Relaxed surfaces of YIr4B4 (P42/nmc)

Miller indices refer to the conventional cell with roughly a = 5.4 Å, c = 7.3 Å. A slab's termination, or an adsorbate's site, needn't be the most stable one. Unless it was free, the lattice is the bulk crystal's, which may come from another functional.

A (001) slab with OH added as an adsorbate (16 B, 1 H, 16 Ir, 1 O and 4 Y atoms), relaxed in RPBE with the first 19 atoms held:
38
Lattice="7.6698 0 0 0 7.6698 0 0 0 22.8007" pbc="T T F"
Y 3.835 5.752 6.671
B 2.622 0.565 7.508
B 5.048 3.27 7.508
B 6.317 4.54 7.508
B 1.352 6.965 7.508
Ir 4.733 0.953 7.639
Ir 2.937 2.882 7.639
Ir 0.964 4.855 7.639
Ir 6.706 6.65 7.639
B 6.465 0.713 8.893
B 1.204 3.122 8.893
Ir 0.958 0.959 8.953
Ir 6.712 2.875 8.953
B 2.596 4.513 9.147
B 5.074 6.991 9.147
Ir 4.794 4.793 9.249
Ir 2.875 6.712 9.249
Y 3.835 1.917 10.15
Y 0 5.752 10.15
B 1.247 0.698 11.111
Ir 6.7 0.947 11.13
Ir 0.947 2.864 11.051
B 6.451 3.164 11.111
Ir 2.881 4.799 11.339
B 5.014 4.508 11.377
Ir 4.801 6.719 11.363
B 2.591 6.932 11.377
B 4.951 0.875 12.504
B 6.627 6.868 12.504
Ir 2.754 1.03 12.625
Ir 6.782 4.672 12.625
Ir 4.666 2.884 12.707
Ir 0.967 6.583 12.707
B 2.473 3.172 12.869
B 1.255 4.391 12.869
Y 0.087 2.006 13.981
O 7.603 1.862 15.969
H 7.527 1.796 16.927

A (001) slab with OH added as an adsorbate (16 B, 1 H, 16 Ir, 1 O and 4 Y atoms), relaxed in RPBE with the first 19 atoms held:
38
Lattice="7.6698 0 0 0 7.6698 0 0 0 22.8007" pbc="T T F"
Y 3.835 5.752 6.671
B 2.622 0.565 7.508
B 5.048 3.27 7.508
B 6.317 4.54 7.508
B 1.352 6.965 7.508
Ir 4.733 0.953 7.639
Ir 2.937 2.882 7.639
Ir 0.964 4.855 7.639
Ir 6.706 6.65 7.639
B 6.465 0.713 8.893
B 1.204 3.122 8.893
Ir 0.958 0.959 8.953
Ir 6.712 2.875 8.953
B 2.596 4.513 9.147
B 5.074 6.991 9.147
Ir 4.794 4.793 9.249
Ir 2.875 6.712 9.249
Y 3.835 1.917 10.15
Y 0 5.752 10.15
Ir 0.961 2.863 11.048
B 1.244 0.644 11.111
Ir 6.705 0.948 11.132
B 6.46 3.142 11.135
Ir 2.873 4.818 11.332
B 5.034 4.524 11.382
Ir 4.823 6.724 11.437
B 2.672 6.959 11.389
B 4.912 0.966 12.44
Ir 2.73 1.07 12.64
Ir 0.926 6.649 12.613
Ir 4.618 2.949 12.73
Ir 6.769 4.712 12.655
B 1.217 4.409 12.829
B 2.436 3.198 12.882
B 6.495 6.955 13.013
Y 7.571 1.938 13.677
O 6.295 7.576 14.365
H 5.345 7.654 14.581

A (001) slab (16 B, 16 Ir and 4 Y atoms), relaxed in RPBE with the first 19 atoms held:
36
Lattice="7.6698 0 0 0 7.6698 0 0 0 22.8007" pbc="T T F"
Y 3.835 5.752 6.671
B 2.622 0.565 7.508
B 5.048 3.27 7.508
B 6.317 4.54 7.508
B 1.352 6.965 7.508
Ir 4.733 0.953 7.639
Ir 2.937 2.882 7.639
Ir 0.964 4.855 7.639
Ir 6.706 6.65 7.639
B 6.465 0.713 8.893
B 1.204 3.122 8.893
Ir 0.958 0.959 8.953
Ir 6.712 2.875 8.953
B 2.596 4.513 9.147
B 5.074 6.991 9.147
Ir 4.794 4.793 9.249
Ir 2.875 6.712 9.249
Y 3.835 1.917 10.15
Y 0 5.752 10.15
B 1.247 0.691 11.119
Ir 6.696 0.944 11.127
Ir 0.95 2.867 11.051
B 6.443 3.165 11.119
Ir 2.878 4.795 11.347
B 5.009 4.506 11.397
Ir 4.799 6.717 11.365
B 2.589 6.926 11.397
B 4.959 0.875 12.521
B 6.628 6.876 12.521
Ir 2.749 1.026 12.644
Ir 6.778 4.667 12.644
Ir 4.655 2.88 12.738
Ir 0.962 6.573 12.738
B 2.47 3.168 12.902
B 1.25 4.387 12.902
Y 0.073 1.991 13.657
